Relaxed structures from a DFT study of gaseous TaHCl4; name: tetrachlorohydridotantalum

They can include metastable forms and fragments. An ion may have rearranged or come apart. Learned potentials proposed many of the starting structures.

The cation of TaHCl4 (4 Cl, 1 H and 1 Ta atoms, charge +1, doublet), relaxed in ωB97X-D3(BJ):
6
pbc="F F F"
Ta -0.068 -0.308 0.047
H 0.431 1.955 -0.3
Cl 1.802 -0.291 -1.135
Cl -1.803 0.518 -1.053
Cl -0.541 -2.437 0.373
Cl 0.178 0.563 2.067

The anion of TaHCl4 (4 Cl, 1 H and 1 Ta atoms, charge -1, doublet), relaxed in ωB97X-D3(BJ):
6
pbc="F F F"
Ta -0.003 -0.013 0.019
H 0.216 0.957 -1.423
Cl 2.353 -0.528 -0.037
Cl -2.344 0.568 -0.019
Cl -0.523 -2.232 -0.505
Cl 0.302 1.247 1.965
